Relaxed surfaces of Ba8Nb7O24 (P3m1)

Miller indices refer to the conventional cell with roughly a = 5.9 Å, c = 19.2 Å. A slab's termination, or an adsorbate's site, needn't be the most stable one. Unless it was free, the lattice is the bulk crystal's, which may come from another functional.

A (10-11) slab (24 Ba, 21 Nb and 72 O atoms, net moment 2 μB), relaxed in r2SCAN with the first 51 atoms held:
117
Lattice="5.8576 0 0 2.9288 19.6663 0 0 0 30.6618" pbc="T T F"
O 4.426 19.395 12.584
O 7.289 19.395 12.584
O 5.858 16.464 12.801
Ba 2.929 4.294 12.948
O 4.371 13.991 12.898
O 7.344 13.991 12.898
Ba 2.929 17.078 12.86
O 5.858 4.369 12.959
Ba 5.858 11.486 13.118
O 2.929 11.598 13.109
O 1.509 9.103 13.383
O 4.349 9.103 13.383
Nb 2.929 7.672 13.85
Ba 5.858 1.513 13.955
O 2.929 1.708 14.041
Nb 5.858 15.154 14.097
O 1.44 6.362 14.39
O 4.418 6.362 14.39
Nb 2.929 10.116 14.502
Nb 5.858 5.023 14.892
Ba 5.858 18.459 14.979
O 4.481 15.849 15.105
O 7.234 15.849 15.105
O 2.929 18.726 15.089
O 1.471 3.712 15.421
O 4.386 3.712 15.421
O 5.858 13.327 15.386
Ba 2.929 13.71 15.461
O 4.425 10.929 15.613
O 7.29 10.929 15.613
O 2.929 8.469 15.76
Ba 5.858 8.486 15.817
Nb 2.929 2.317 15.92
O 1.493 1.066 16.444
O 4.365 1.066 16.444
Nb 5.858 11.96 16.744
O 5.858 5.719 16.799
Ba 2.929 5.916 16.881
Nb 2.929 19.1 16.9
O 4.361 18.086 17.485
O 7.355 18.086 17.485
O 2.929 15.155 17.702
Ba 5.858 2.986 17.849
O 4.415 12.682 17.799
O 7.3 12.682 17.799
Ba 5.858 15.77 17.761
O 2.929 3.06 17.861
Ba 2.929 10.178 18.019
O 5.858 10.289 18.01
O 1.42 7.795 18.284
O 4.437 7.795 18.284
O 3.707 15.39 7.824
O 2.821 18.26 8.031
Ba 2.995 12.87 8.237
Ba 5.679 18.338 8.228
O 6.022 13.076 8.434
O 7.217 10.417 8.616
O 4.561 10.475 8.576
Nb 2.861 16.585 8.909
Nb 5.859 8.798 8.988
O 6.86 16.484 9.109
O 5.877 2.744 9.323
Ba 2.932 3.013 9.306
O 4.364 7.608 9.34
O 1.476 7.59 9.36
Nb 5.904 11.578 9.469
Nb 2.929 6.405 9.988
O 2.941 0.416 10.104
Ba 5.86 0.284 10.311
O 3.958 17.225 10.285
O 1.473 4.955 10.545
O 4.398 4.961 10.533
O 2.828 14.612 10.478
Ba 5.681 14.893 10.591
O 5.839 9.653 10.731
O 4.391 12.273 10.694
Ba 2.949 9.814 10.801
O 7.346 12.171 10.787
Nb 5.858 3.717 10.959
O 1.5 2.338 11.598
O 4.37 2.347 11.596
O 2.934 6.995 11.904
Nb 2.898 13.267 11.851
Nb 2.922 0.813 12.038
Ba 5.86 7.209 11.989
Nb 5.858 6.386 18.724
Ba 2.929 0.241 18.809
O 5.858 0.42 19.025
Nb 2.929 13.854 19.001
O 1.484 5.072 19.263
O 4.373 5.072 19.263
Nb 5.858 8.817 19.439
Nb 2.929 3.731 19.78
O 4.324 14.664 19.944
O 7.39 14.664 19.944
O 5.857 17.471 19.919
Ba 2.929 17.051 20.031
O 1.489 2.436 20.288
O 4.369 2.436 20.288
O 2.93 12.14 20.288
Ba 2.929 7.104 20.624
O 1.501 9.55 20.634
O 4.356 9.549 20.634
O 5.858 7.102 20.668
Nb 5.857 0.985 20.943
Nb 2.929 10.633 21.325
O 4.447 19.551 21.484
O 7.267 19.552 21.484
O 2.929 4.475 21.62
Ba 5.857 4.464 21.576
Nb 5.857 17.868 21.699
Ba 5.857 14.512 21.882
O 4.505 16.782 22.256
O 7.209 16.782 22.256
O 5.858 2.076 22.528
Ba 2.928 1.873 22.576
O 2.929 10.963 23.047

A (10-10) slab (24 Ba, 21 Nb and 72 O atoms, net moment 1.1 μB), relaxed in r2SCAN with the first 57 atoms held:
117
Lattice="5.8576 0 0 0 19.0008 0 0 0 31.0352" pbc="T T F"
Ba 2.929 0.03 12.14
Ba 2.929 4.275 12.14
Nb 2.929 7.908 12.14
Ba 2.929 11.492 12.14
Nb 2.929 15.088 12.14
O 0 4.485 12.173
O 0 18.422 12.241
O 1.458 6.777 12.99
O 4.4 6.777 12.99
O 1.487 16.058 12.973
O 4.371 16.058 12.973
Ba 0 1.91 13.831
Nb 0 5.559 13.831
O 2.929 9.072 13.802
Ba 0 9.284 13.831
Ba 0 13.694 13.831
O 2.929 13.8 13.794
Nb 0 17.491 13.831
O 2.929 2.197 13.869
O 1.377 18.422 14.626
O 4.481 18.422 14.626
O 1.436 4.485 14.66
O 4.421 4.485 14.66
O 1.509 11.46 14.702
O 4.349 11.46 14.702
Nb 2.929 3.025 15.522
Ba 2.929 6.702 15.522
O 0 6.777 15.514
Nb 2.929 10.198 15.522
Nb 2.929 12.727 15.522
O 0 16.058 15.548
Ba 2.929 16.448 15.522
O 1.497 2.197 16.349
O 4.361 2.197 16.349
O 1.439 9.072 16.382
O 4.418 9.072 16.382
O 1.433 13.8 16.386
O 4.425 13.8 16.386
Ba 0 0.03 17.213
Ba 0 4.275 17.213
O 2.929 4.485 17.246
Nb 0 7.908 17.213
Ba 0 11.492 17.213
O 2.929 11.46 17.162
Nb 0 15.088 17.213
O 2.929 18.422 17.314
O 1.442 16.058 18.046
O 4.415 16.058 18.046
O 1.471 6.777 18.062
O 4.386 6.777 18.062
Ba 2.929 1.91 18.904
Nb 2.929 5.559 18.904
O 0 9.072 18.875
Ba 2.929 9.284 18.904
Ba 2.929 13.694 18.904
O 0 13.8 18.867
Nb 2.929 17.491 18.904
O 2.912 6.745 7.576
O 3.399 15.887 7.57
O 1.391 18.127 8.534
Ba 2.96 13.593 8.626
O 0.02 2.21 8.658
Ba 2.976 9.199 8.724
Ba 2.792 1.687 8.789
Nb 2.925 17.19 8.753
Nb 2.93 5.576 8.943
O 5.772 8.953 8.862
O 0.311 14.032 8.851
O 4.136 18.474 9.268
O 1.444 4.529 9.464
O 4.444 4.555 9.453
O 1.42 11.433 9.625
O 4.546 11.551 9.586
Nb 5.822 3.017 10.252
Nb 0.026 10.1 10.329
Nb 0.044 12.931 10.309
O 2.937 6.81 10.39
O 2.731 16.235 10.409
Ba 5.821 16.522 10.389
Ba 0 6.707 10.57
O 1.434 2.162 11.08
O 4.35 2.201 11.074
O 4.446 13.966 11.109
O 1.461 9.057 11.243
O 4.375 9.097 11.259
O 1.57 13.791 11.295
O 0.005 11.491 11.905
O 5.843 2.282 19.018
O 1.566 4.498 19.745
O 4.297 4.495 19.743
O 1.513 18.373 19.749
O 4.272 18.475 19.74
O 4.419 11.395 19.83
O 1.426 11.444 19.941
Ba 5.852 6.606 20.522
O 3.158 16.114 20.521
Ba 5.805 16.312 20.489
O 2.925 6.828 20.584
Nb 5.854 10.229 20.71
Nb 5.739 12.732 20.666
Nb 5.814 2.968 20.808
O 4.232 13.807 21.307
O 1.343 13.994 21.386
O 1.458 2.098 21.519
O 4.306 2.118 21.498
O 1.437 9.045 21.653
O 4.421 9.029 21.655
O 5.848 4.506 21.972
Ba 2.765 18.979 21.985
Nb 2.922 7.961 22.12
Nb 2.633 15.091 22.219
Ba 2.884 4.276 22.254
O 5.799 11.539 22.295
Ba 2.947 11.778 22.539
O 1.748 16.615 22.765
O 2.907 6.794 23.469
O 3.075 14.127 23.675

A (11-20) slab (32 Ba, 28 Nb and 96 O atoms, net moment 3.6 μB), relaxed in r2SCAN with the first 62 atoms held:
156
Lattice="10.1456 0 0 0 19.0008 0 0 0 27.5286" pbc="T T F"
Ba 0 0.03 12.3
Ba 3.382 1.91 12.3
O 8.417 2.197 12.3
Nb 6.764 3.025 12.3
Ba 0 4.275 12.3
O 5.04 4.485 12.3
Nb 3.382 5.559 12.3
Ba 6.764 6.702 12.3
O 1.699 6.777 12.3
Nb 0 7.908 12.3
O 8.483 9.072 12.3
Ba 3.382 9.284 12.3
Nb 6.764 10.198 12.3
Ba 0 11.492 12.3
O 5.124 11.46 12.3
Nb 6.764 12.727 12.3
Ba 3.382 13.694 12.3
O 8.491 13.8 12.3
Nb 0 15.088 12.3
O 1.665 16.058 12.3
Ba 6.764 16.448 12.3
Nb 3.382 17.491 12.3
O 4.972 18.422 12.3
O 5.937 2.197 13.732
O 2.553 4.485 13.736
O 0.831 9.072 13.739
O 7.584 11.46 13.72
O 0.827 13.8 13.733
O 9.313 16.058 13.742
O 2.587 18.422 13.677
O 0.864 2.197 13.797
O 7.626 4.485 13.793
O 4.223 6.777 13.758
O 9.296 6.777 13.771
O 5.904 9.072 13.789
O 2.511 11.46 13.808
O 5.9 13.8 13.796
O 4.24 16.058 13.787
O 7.66 18.422 13.852
Ba 5.073 0.03 15.229
Ba 8.455 1.91 15.229
O 3.344 2.197 15.229
Nb 1.691 3.025 15.229
Ba 5.073 4.275 15.229
O 10.113 4.485 15.229
Nb 8.455 5.559 15.229
Ba 1.691 6.702 15.229
O 6.772 6.777 15.229
Nb 5.073 7.908 15.229
O 3.411 9.072 15.229
Ba 8.455 9.284 15.229
Nb 1.691 10.198 15.229
O 0.051 11.46 15.229
Ba 5.073 11.492 15.229
Nb 1.691 12.727 15.229
Ba 8.455 13.694 15.229
O 3.419 13.8 15.229
Nb 5.073 15.088 15.229
O 6.738 16.058 15.229
Ba 1.691 16.448 15.229
Nb 8.455 17.491 15.229
O 10.044 18.422 15.229
O 0.644 2.29 8.029
O 2.656 11.49 8.037
O 9.263 16.232 8.068
O 7.248 18.717 8.117
O 6.061 9.235 8.211
O 7.605 4.328 8.268
O 4.302 6.69 8.28
O 5.917 14.058 8.269
O 4.064 16.526 8.364
Ba 8.461 1.86 9.036
Nb 8.177 17.372 8.995
O 3.307 2.417 9.141
O 0.076 11.581 9.117
Ba 5.079 11.626 9.099
Nb 5.156 8.016 9.244
Ba 5.048 4.404 9.347
Nb 1.774 10.208 9.278
Nb 4.889 15.191 9.327
Ba 4.793 18.904 9.303
Nb 1.552 3.021 9.382
O 0.094 4.684 9.373
O 6.998 6.823 9.425
O 3.474 9.116 9.427
Ba 8.439 9.314 9.41
Nb 1.719 12.65 9.416
Ba 8.299 13.883 9.408
O 3.301 13.952 9.391
Ba 1.528 16.437 9.421
Nb 8.378 5.417 9.491
Ba 1.859 6.801 9.478
O 6.632 16.44 9.69
O 9.242 18.55 9.955
O 0.748 13.878 10.711
O 0.896 2.129 10.831
O 5.988 2.237 10.782
O 2.555 4.514 10.802
O 9.378 6.857 10.795
O 0.861 9.109 10.831
O 7.583 11.445 10.809
O 2.381 11.528 10.847
O 5.905 9.012 10.923
O 5.896 13.832 10.905
O 9.247 16.044 10.925
O 2.567 18.416 10.855
O 7.701 4.528 10.98
O 4.237 6.77 10.97
O 4.19 16.027 11.055
O 2.628 4.528 16.549
O 9.263 16.027 16.473
O 9.31 6.77 16.559
O 0.832 9.012 16.605
O 0.823 13.832 16.623
O 4.174 16.044 16.603
O 5.968 2.129 16.698
O 0.915 2.237 16.746
O 7.628 4.514 16.727
O 4.306 6.857 16.734
O 5.934 9.109 16.698
O 2.51 11.445 16.72
O 7.454 11.528 16.682
O 7.64 18.416 16.674
O 5.821 13.878 16.818
O 4.169 18.55 17.574
O 1.559 16.44 17.839
Nb 3.305 5.417 18.038
Nb 6.625 3.021 18.147
O 1.925 6.823 18.104
Ba 6.932 6.801 18.05
O 8.547 9.116 18.102
Ba 3.366 9.314 18.118
Nb 6.792 12.65 18.112
Ba 3.226 13.883 18.121
O 8.374 13.952 18.138
Ba 6.601 16.437 18.107
Ba 10.121 4.404 18.182
O 5.167 4.684 18.156
Nb 9.962 15.191 18.202
Ba 9.866 18.904 18.226
Nb 0.083 8.016 18.284
Nb 6.847 10.208 18.251
O 8.379 2.417 18.388
Ba 0.006 11.626 18.43
O 5.149 11.581 18.412
Ba 3.388 1.86 18.492
Nb 3.105 17.372 18.533
O 9.375 6.69 19.249
O 9.137 16.526 19.164
O 2.533 4.328 19.261
O 0.988 9.235 19.318
O 0.844 14.058 19.259
O 2.175 18.717 19.412
O 5.717 2.29 19.499
O 7.729 11.49 19.492
O 4.191 16.232 19.461

A (11-21) slab (32 Ba, 28 Nb and 96 O atoms, net moment 7.7 μB), relaxed in r2SCAN with the first 75 atoms held:
156
Lattice="10.1456 0 0 5.0728 19.2252 0 0 0 29.7313" pbc="T T F"
Ba 3.382 0.995 12.166
O 8.417 1.279 12.21
O 7.584 10.651 12.217
Nb 6.764 2.097 12.336
Ba 10.146 3.333 12.526
O 5.9 12.974 12.499
O 5.04 3.54 12.558
O 10.973 12.965 12.561
Nb 3.382 4.601 12.722
Ba 6.764 5.731 12.896
O 1.699 5.806 12.908
O 4.24 15.204 12.852
O 9.313 15.197 12.896
Nb 10.146 6.923 13.08
O 7.66 17.551 13.148
O 8.483 8.073 13.257
Ba 3.382 8.283 13.289
O 12.733 17.524 13.321
Nb 6.764 9.187 13.429
O 5.937 1.061 13.625
O 5.124 10.434 13.621
Ba 10.146 10.465 13.626
O 0.864 1.051 13.689
Nb 6.764 11.686 13.814
O 2.553 3.321 13.978
O 7.626 3.313 14.034
Ba 3.382 12.642 13.961
O 8.491 12.746 13.977
Nb 10.146 14.019 14.174
O 4.223 5.584 14.348
O 11.811 14.978 14.321
O 9.296 5.581 14.361
Ba 6.764 15.363 14.381
Nb 13.527 16.394 14.54
O 5.904 7.846 14.729
O 10.977 7.854 14.68
O 4.972 17.314 14.682
Ba 10.146 17.916 14.774
O 7.584 10.218 15.025
Ba 8.455 0.549 15.061
O 3.344 0.833 15.104
O 12.657 10.205 15.112
Nb 1.691 1.651 15.231
Ba 5.073 2.887 15.421
O 10.973 12.528 15.393
O 10.113 3.094 15.453
O 5.9 12.518 15.456
Nb 8.455 4.155 15.617
O 9.313 14.758 15.747
Ba 1.691 5.285 15.791
O 6.772 5.359 15.802
O 4.24 14.751 15.791
Nb 5.073 6.477 15.974
O 12.733 17.105 16.042
O 3.411 7.627 16.152
Ba 8.455 7.837 16.184
O 7.66 17.078 16.216
Nb 11.837 8.741 16.323
O 0.864 0.614 16.52
Ba 5.073 10.019 16.52
O 10.197 9.988 16.516
O 5.937 0.604 16.584
Nb 11.837 11.24 16.709
O 2.553 2.867 16.928
O 7.626 2.875 16.872
Ba 8.455 12.196 16.856
O 3.419 12.3 16.872
Nb 5.073 13.573 17.068
O 9.296 5.137 17.243
O 6.738 14.532 17.216
O 4.223 5.135 17.256
Ba 11.837 14.917 17.275
Nb 8.455 15.948 17.434
O 5.904 7.408 17.574
O 10.044 16.868 17.576
O 10.018 1.411 8.235
O 2.631 2.741 8.488
O 7.388 3.814 8.542
Ba 7.662 1.332 8.797
O 4.195 6.305 8.86
Nb 1.019 2.396 9.26
O 5.969 8.802 9.303
Ba 4.73 3.847 9.522
O 12.637 11.126 9.529
O 10.09 3.99 9.654
Nb 8.197 4.851 9.837
O 10.837 13.765 9.941
Ba 1.694 6.066 10.05
O 6.834 6.209 10.068
Nb 5.067 7.376 10.067
O 3.321 8.472 10.34
O 4.256 15.931 10.272
Ba 8.405 8.603 10.417
O 7.265 17.984 10.515
Nb 11.922 9.622 10.556
O 5.917 1.592 10.74
Ba 4.946 10.88 10.742
O 10.324 10.982 10.703
O 1.102 1.443 10.841
Nb 11.769 12.461 10.768
O 13.497 13.288 11.122
O 2.583 3.818 11.18
Ba 8.488 13.035 11.179
Nb 5.045 14.625 11.231
O 6.939 15.218 11.221
O 9.91 17.41 11.24
O 7.701 3.771 11.328
Ba 11.871 15.821 11.43
O 9.338 6.051 11.507
Nb 8.188 16.829 11.533
O 4.242 6.044 11.572
O 11.004 8.289 11.8
O 5.848 8.29 11.895
Ba 5.097 18.435 11.933
O 12.517 10.614 12.108
O 10.914 7.42 17.516
Ba 4.725 17.396 17.702
Ba 3.303 0.092 17.838
O 7.494 9.663 17.959
O 12.653 9.743 17.988
Nb 6.603 1.219 18.159
O 8.355 0.614 18.313
O 5.923 12.008 18.257
Ba 10.199 2.6 18.369
O 11.043 12.076 18.384
O 9.344 14.319 18.44
O 5.283 2.827 18.459
Nb 3.417 3.533 18.531
O 1.735 4.915 18.633
Ba 6.932 4.94 18.608
O 4.304 14.267 18.644
Nb 10.265 5.971 19.027
Ba 3.341 7.254 19.011
O 7.671 16.741 18.985
O 8.424 7.205 19.076
Nb 6.861 8.352 19.197
O 12.795 16.537 19.197
O 5.608 0.244 19.34
Ba 10.068 9.503 19.398
O 2.618 2.241 19.519
O 5.292 9.56 19.526
Ba 3.454 11.763 19.64
O 8.432 12.059 19.708
Nb 6.761 11.117 19.842
O 9.314 4.645 19.871
Nb 10.118 13.341 19.943
O 11.085 7.174 20.179
O 12.027 13.796 20.31
Ba 6.75 14.55 20.315
Ba 10.259 17.157 20.351
O 7.639 9.502 20.608
Nb 13.126 15.452 20.675
O 5.818 12.066 21.032
O 9.341 14.428 21.148
O 4.689 15.535 21.28
O 12.06 16.267 21.857

A (01-11) slab (24 Ba, 21 Nb and 72 O atoms, net moment 4.3 μB), relaxed in r2SCAN with the first 51 atoms held:
117
Lattice="5.8576 0 0 -2.9288 19.6663 0 0 0 30.5034" pbc="T T F"
O 1.432 3.208 12.327
O 4.426 3.208 12.327
Ba 2.929 5.439 12.626
O 0 5.65 12.603
O 1.458 8.075 12.801
O 4.4 8.075 12.801
Ba 2.929 18.072 12.753
O 0 17.702 12.879
O 2.929 10.502 12.995
Ba 0 10.714 12.968
O -1.509 13.042 13.248
O 1.509 13.042 13.248
Ba 2.929 1.337 13.721
Nb 2.929 14.477 13.713
Nb 0 7.115 13.929
O 0 0.775 13.976
O -1.433 15.736 14.271
O 1.433 15.736 14.271
Nb 2.929 12.034 14.365
Nb 0 17.194 14.738
O 2.929 3.877 14.832
Ba 0 3.59 14.87
O 1.436 6.292 15.007
O 4.421 6.292 15.007
O 0 8.727 15.24
Ba 2.929 8.656 15.267
O -1.442 18.346 15.292
O 1.442 18.346 15.292
O -1.44 11.167 15.487
O 1.439 11.167 15.487
O 2.929 13.676 15.624
Ba 0 13.72 15.665
Nb 0 0.286 15.752
Nb 2.929 5.103 16.216
O 1.377 1.39 16.28
O 4.481 1.39 16.28
Nb 0 10.257 16.59
Ba 2.929 16.284 16.731
O 0 16.376 16.668
O 1.497 4.516 17.228
O 4.361 4.516 17.228
Ba 0 6.747 17.527
O 2.929 6.959 17.504
O 1.471 9.384 17.702
O 4.386 9.384 17.702
Ba 0 19.38 17.655
O 2.929 19.01 17.78
O 0 11.81 17.896
Ba 2.929 12.023 17.869
O -1.42 14.35 18.149
O 1.42 14.35 18.149
O 2.929 6.62 7.641
Ba 2.925 9.421 7.999
O 2.929 16.935 8.154
O 0.005 9.047 8.295
O -1.34 11.687 8.447
O 1.337 11.689 8.447
Nb 0 13.424 8.914
O 0 19.327 9.033
Ba 2.929 19.426 9.133
Nb 2.929 5.876 9.269
Nb -0.001 10.602 9.3
O -1.513 14.514 9.257
O 1.513 14.514 9.256
Nb 2.929 16.016 9.655
O 0 2.459 9.943
O 1.44 4.967 10.024
O 4.419 4.968 10.024
Ba 2.929 2.15 10.22
O 2.929 7.441 10.341
Ba 0 7.405 10.489
O -1.503 17.096 10.488
O 1.502 17.095 10.488
O -1.469 9.867 10.59
O 1.471 9.869 10.591
O 0 12.438 10.587
Ba 2.928 12.473 10.662
Nb 0 18.548 10.728
O 1.582 0.06 11.341
O 4.276 0.059 11.341
Nb 0 3.748 11.258
Nb 2.929 9.016 11.742
O 2.929 15.02 11.812
Ba 0 15.051 11.857
Nb 0 15.8 18.589
Ba 0.016 2.858 18.661
O 2.91 2.121 18.848
Nb 2.93 8.306 18.818
O -1.476 17.071 19.118
O 1.479 17.067 19.116
Nb 0.001 13.388 19.333
Nb 2.93 18.466 19.681
O 0.033 5.325 19.865
O 4.315 7.618 19.867
O 1.527 7.662 19.877
Ba 0.006 9.879 20.096
O 2.944 10.07 20.147
Ba 2.956 4.933 20.336
O -1.448 19.631 20.295
O 1.436 19.62 20.296
Ba 2.929 15.089 20.465
Nb 2.941 1.554 20.562
O -1.452 12.524 20.571
O 1.459 12.518 20.564
O 0.003 15.114 20.559
O 4.361 2.555 21.205
O 1.554 2.556 21.264
Nb 2.934 11.56 21.287
Nb 0.028 6.551 21.371
O 2.927 17.525 21.4
Ba 0.002 17.624 21.483
O -0.085 8.384 22.05
O 4.401 5.946 22.26
O 1.546 6.024 22.253
Ba 0.013 1.086 22.476
Ba 3.033 8.074 22.651
O 2.937 10.933 22.947
